Relaxed structures from a DFT study of CH3C(C)CH3 adsorbed on Al/Ni-terminated NiAl(110)

They can include metastable forms and reference structures, such as a clean host or a free molecule. Learned potentials proposed many of the starting structures, and made any amorphous part.

A slab (Al32C4H6Ni32), relaxed in rev-vdW-DF2 with the first 32 atoms held:
74
Lattice="9.9787 0 0 -3.3262 9.408 0 0 0 22.5" pbc="T T F"
Ni 0 0 6
Al 2.495 0 6
Ni 4.989 0 6
Al 7.484 0 6
Al -0.832 2.352 6
Ni 1.663 2.352 6
Al 4.158 2.352 6
Ni 6.652 2.352 6
Ni -1.663 4.704 6
Al 0.832 4.704 6
Ni 3.326 4.704 6
Al 5.821 4.704 6
Al -2.495 7.056 6
Ni 0 7.056 6
Al 2.495 7.056 6
Ni 4.989 7.056 6
Al 0.832 1.176 8.037
Ni 3.326 1.176 8.037
Al 5.821 1.176 8.037
Ni 8.316 1.176 8.037
Ni 0 3.528 8.037
Al 2.495 3.528 8.037
Ni 4.989 3.528 8.037
Al 7.484 3.528 8.037
Al -0.832 5.88 8.037
Ni 1.663 5.88 8.037
Al 4.158 5.88 8.037
Ni 6.653 5.88 8.037
Ni -1.663 8.232 8.037
Al 0.832 8.232 8.037
Ni 3.326 8.232 8.037
Al 5.821 8.232 8.037
Ni 9.969 0 10.035
Ni 1.676 2.344 10.017
Al 4.167 2.345 10.039
Ni 6.656 2.343 10.036
Al 0.828 4.699 10.047
Ni 3.329 4.685 10.013
Ni 8.303 4.713 10.017
Ni -0.019 7.053 10.012
Al 7.474 7.063 10.038
Al 2.501 -0.001 10.054
Ni 5.025 0.003 10.068
Al 7.486 0.004 10.1
Al 9.146 2.351 10.079
Al 5.818 4.71 10.054
Al 2.49 7.05 10.085
Ni 4.98 7.091 10.068
Ni 3.385 1.171 11.972
Ni 5.002 3.493 11.966
Ni 0.022 3.56 11.99
Ni 1.619 5.817 11.993
Ni 6.629 5.934 11.972
Ni -1.701 8.233 11.966
Al 5.897 1.176 12.133
Al 4.145 5.799 12.132
Al 0.759 8.192 12.132
Al 5.794 8.303 12.133
Al 0.908 1.2 12.16
Ni 8.461 1.383 12.209
Al 2.508 3.509 12.17
Al 7.482 3.609 12.16
Al -0.854 5.886 12.169
Ni 3.168 8.007 12.218
C 7.487 0.008 13.113
C 3.725 8.798 14.297
H 5.229 0.591 14.557
H 5.473 7.492 14.562
C 4.6 7.875 15.115
C 2.558 9.309 15.112
H 4.029 7.009 15.489
H 1.938 8.479 15.486
H 6.27 0.442 15.997
H 4.975 8.422 15.999

A slab (Al32C4H6Ni32), relaxed in rev-vdW-DF2 with the first 32 atoms held:
74
Lattice="9.9787 0 0 -3.3262 9.408 0 0 0 22.5" pbc="T T F"
Ni 0 0 6
Al 2.495 0 6
Ni 4.989 0 6
Al 7.484 0 6
Al -0.832 2.352 6
Ni 1.663 2.352 6
Al 4.158 2.352 6
Ni 6.652 2.352 6
Ni -1.663 4.704 6
Al 0.832 4.704 6
Ni 3.326 4.704 6
Al 5.821 4.704 6
Al -2.495 7.056 6
Ni 0 7.056 6
Al 2.495 7.056 6
Ni 4.989 7.056 6
Al 0.832 1.176 8.037
Ni 3.326 1.176 8.037
Al 5.821 1.176 8.037
Ni 8.316 1.176 8.037
Ni 0 3.528 8.037
Al 2.495 3.528 8.037
Ni 4.989 3.528 8.037
Al 7.484 3.528 8.037
Al -0.832 5.88 8.037
Ni 1.663 5.88 8.037
Al 4.158 5.88 8.037
Ni 6.653 5.88 8.037
Ni -1.663 8.232 8.037
Al 0.832 8.232 8.037
Ni 3.326 8.232 8.037
Al 5.821 8.232 8.037
Al 7.472 0.009 10.047
Ni 9.956 0.002 10.027
Ni -1.64 4.702 10.027
Al 0.844 4.695 10.047
Al 5.838 4.727 10.025
Ni 0.009 7.035 10.026
Al -2.495 7.056 10.037
Ni 4.98 7.077 10.027
Al -0.848 9.385 10.026
Ni 4.982 0.017 10.062
Al -0.831 2.352 10.07
Ni 1.683 2.351 10.065
Al 4.158 2.352 10.081
Ni 6.633 2.353 10.065
Ni 3.333 4.687 10.062
Al 2.495 7.056 10.07
Ni 3.214 1.019 12.036
Ni 8.267 1.169 11.993
Ni 0.05 3.535 11.993
Ni 5.102 3.685 12.035
Ni 1.674 5.831 11.992
Ni 6.675 5.912 11.964
Ni -1.685 8.2 11.964
Ni 3.317 8.28 11.992
Al 0.778 1.156 12.156
Al 5.763 1.215 12.2
Al 2.555 3.487 12.201
Al 7.538 3.548 12.155
Al -0.823 5.874 12.174
Al 4.159 5.937 12.153
Al 0.831 8.175 12.153
Al 5.813 8.237 12.174
C 4.161 2.35 13.169
C 4.173 2.343 14.552
H 3.05 0.501 14.737
H 5.286 4.192 14.737
C 3.455 1.305 15.364
C 4.908 3.372 15.361
H 2.618 1.774 15.914
H 5.768 2.901 15.872
H 4.125 0.876 16.129
H 4.26 3.779 16.156

A slab (Al32C4H6Ni32), relaxed in rev-vdW-DF2 with the first 32 atoms held:
74
Lattice="9.9787 0 0 -3.3262 9.408 0 0 0 22.5" pbc="T T F"
Ni 0 0 6
Al 2.495 0 6
Ni 4.989 0 6
Al 7.484 0 6
Al -0.832 2.352 6
Ni 1.663 2.352 6
Al 4.158 2.352 6
Ni 6.652 2.352 6
Ni -1.663 4.704 6
Al 0.832 4.704 6
Ni 3.326 4.704 6
Al 5.821 4.704 6
Al -2.495 7.056 6
Ni 0 7.056 6
Al 2.495 7.056 6
Ni 4.989 7.056 6
Al 0.832 1.176 8.037
Ni 3.326 1.176 8.037
Al 5.821 1.176 8.037
Ni 8.316 1.176 8.037
Ni 0 3.528 8.037
Al 2.495 3.528 8.037
Ni 4.989 3.528 8.037
Al 7.484 3.528 8.037
Al -0.832 5.88 8.037
Ni 1.663 5.88 8.037
Al 4.158 5.88 8.037
Ni 6.653 5.88 8.037
Ni -1.663 8.232 8.037
Al 0.832 8.232 8.037
Ni 3.326 8.232 8.037
Al 5.821 8.232 8.037
Ni 4.98 0.021 10.027
Al 7.484 0 10.037
Al 9.131 2.329 10.025
Al 4.146 2.36 10.047
Ni 6.629 2.354 10.027
Al -2.482 7.048 10.047
Al 2.511 7.079 10.025
Ni 5.013 7.054 10.027
Ni -3.317 9.387 10.027
Al 2.495 0 10.07
Ni 1.656 2.37 10.065
Ni -1.645 4.703 10.062
Al 0.832 4.704 10.081
Ni 3.308 4.705 10.062
Al 5.821 4.704 10.07
Ni 0.008 7.038 10.065
Ni 8.293 1.144 11.964
Ni 3.316 1.225 11.993
Ni -0.111 3.37 12.036
Ni 4.94 3.521 11.992
Ni 6.702 5.887 11.992
Ni 1.774 6.038 12.035
Ni -1.653 8.183 11.993
Ni 3.349 8.264 11.964
Al 0.831 1.119 12.156
Al 5.813 1.181 12.174
Al 7.431 3.508 12.153
Al 2.438 3.57 12.2
Al -0.774 5.838 12.2
Al 4.211 5.9 12.153
Al 5.829 8.227 12.174
Al 0.833 8.289 12.156
C 0.832 4.704 13.169
C 0.834 4.703 14.553
H -0.514 3.018 14.734
H 2.181 6.388 14.734
C 0.101 3.674 15.364
C 1.568 5.731 15.363
H 0.824 3.05 15.92
H 0.846 6.354 15.922
H -0.537 4.16 16.122
H 2.207 5.244 16.12

A slab (Al32C4H6Ni32), relaxed in rev-vdW-DF2 with the first 32 atoms held:
74
Lattice="9.9787 0 0 -3.3262 9.408 0 0 0 22.5" pbc="T T F"
Ni 0 0 6
Al 2.495 0 6
Ni 4.989 0 6
Al 7.484 0 6
Al -0.832 2.352 6
Ni 1.663 2.352 6
Al 4.158 2.352 6
Ni 6.652 2.352 6
Ni -1.663 4.704 6
Al 0.832 4.704 6
Ni 3.326 4.704 6
Al 5.821 4.704 6
Al -2.495 7.056 6
Ni 0 7.056 6
Al 2.495 7.056 6
Ni 4.989 7.056 6
Al 0.832 1.176 8.037
Ni 3.326 1.176 8.037
Al 5.821 1.176 8.037
Ni 8.316 1.176 8.037
Ni 0 3.528 8.037
Al 2.495 3.528 8.037
Ni 4.989 3.528 8.037
Al 7.484 3.528 8.037
Al -0.832 5.88 8.037
Ni 1.663 5.88 8.037
Al 4.158 5.88 8.037
Ni 6.653 5.88 8.037
Ni -1.663 8.232 8.037
Al 0.832 8.232 8.037
Ni 3.326 8.232 8.037
Al 5.821 8.232 8.037
Ni 4.983 0.003 10.035
Ni 1.663 2.359 10.041
Al 0.836 4.71 10.047
Al 5.825 4.701 10.02
Ni -0.004 7.061 10.035
Al 4.153 9.402 10.047
Ni 6.646 9.406 10.041
Al 2.489 0.004 10.055
Al -0.821 2.344 10.055
Al 4.161 2.356 10.068
Ni 6.666 2.369 10.05
Ni 3.347 4.703 10.056
Ni 8.304 4.686 10.051
Ni 4.998 7.037 10.056
Al 2.486 7.062 10.056
Al 7.481 7.052 10.068
Ni 8.309 1.149 11.971
Ni 3.312 1.169 11.979
Ni 0.023 3.543 11.971
Ni 4.994 3.632 12.032
Ni 6.556 5.841 12.031
Ni 1.631 5.892 11.989
Ni -1.661 8.248 11.979
Ni 3.304 8.258 11.989
Al 5.805 1.197 12.126
Al -0.857 5.888 12.126
Al 0.826 1.18 12.169
Al 2.498 3.535 12.163
Al 7.569 3.468 12.203
Al 4.071 5.942 12.172
Al 0.816 8.243 12.173
Al 5.815 8.227 12.162
C 6.147 4.474 13.344
C 6.429 4.276 14.664
H 5.237 2.475 14.828
H 7.718 6.009 14.827
C 5.844 3.138 15.456
C 7.302 5.212 15.456
H 6.642 2.555 15.947
H 8.123 4.659 15.943
H 5.201 3.535 16.262
H 6.712 5.68 16.264

A slab (Al32C4H6Ni32), relaxed in rev-vdW-DF2 with the first 32 atoms held:
74
Lattice="9.9787 0 0 -3.3262 9.408 0 0 0 22.5" pbc="T T F"
Ni 0 0 6
Al 2.495 0 6
Ni 4.989 0 6
Al 7.484 0 6
Al -0.832 2.352 6
Ni 1.663 2.352 6
Al 4.158 2.352 6
Ni 6.652 2.352 6
Ni -1.663 4.704 6
Al 0.832 4.704 6
Ni 3.326 4.704 6
Al 5.821 4.704 6
Al -2.495 7.056 6
Ni 0 7.056 6
Al 2.495 7.056 6
Ni 4.989 7.056 6
Al 0.832 1.176 8.037
Ni 3.326 1.176 8.037
Al 5.821 1.176 8.037
Ni 8.316 1.176 8.037
Ni 0 3.528 8.037
Al 2.495 3.528 8.037
Ni 4.989 3.528 8.037
Al 7.484 3.528 8.037
Al -0.832 5.88 8.037
Ni 1.663 5.88 8.037
Al 4.158 5.88 8.037
Ni 6.653 5.88 8.037
Ni -1.663 8.232 8.037
Al 0.832 8.232 8.037
Ni 3.326 8.232 8.037
Al 5.821 8.232 8.037
Ni 1.685 2.345 10.045
Ni -1.653 4.704 10.023
Ni 3.322 4.711 10.028
Al -2.483 7.061 10.042
Ni -0.004 7.063 10.02
Ni -3.323 9.404 10.034
Al -0.83 9.4 10.046
Ni 1.668 9.402 10.025
Al 4.171 9.401 10.05
Al -0.824 2.347 10.053
Al 4.164 2.354 10.06
Ni 6.642 2.356 10.056
Al 0.835 4.703 10.05
Al 5.818 4.69 10.093
Ni 4.998 7.024 10.066
Al 2.499 7.053 10.053
Ni 1.641 5.89 11.946
Ni 3.333 1.125 11.958
Ni 8.352 1.156 11.98
Ni 0.022 3.509 11.979
Ni 6.725 5.917 11.959
Ni -1.644 8.225 11.983
Ni 3.356 8.229 11.974
Al 5.865 1.119 12.145
Ni 5.071 3.405 12.065
Al 7.536 3.516 12.149
Al 0.854 1.162 12.178
Al 2.489 3.527 12.157
Al -0.807 5.871 12.165
Al 4.164 5.906 12.209
Al 0.85 8.218 12.157
Al 5.848 8.226 12.183
C 4.005 4.29 13.403
H 4.088 1.916 14.65
C 3.587 4.017 14.676
H 2.653 5.955 14.946
C 3.89 2.72 15.374
C 2.835 5.026 15.501
H 1.867 4.607 15.827
H 3.07 2.423 16.047
H 4.796 2.841 15.995
H 3.403 5.259 16.419
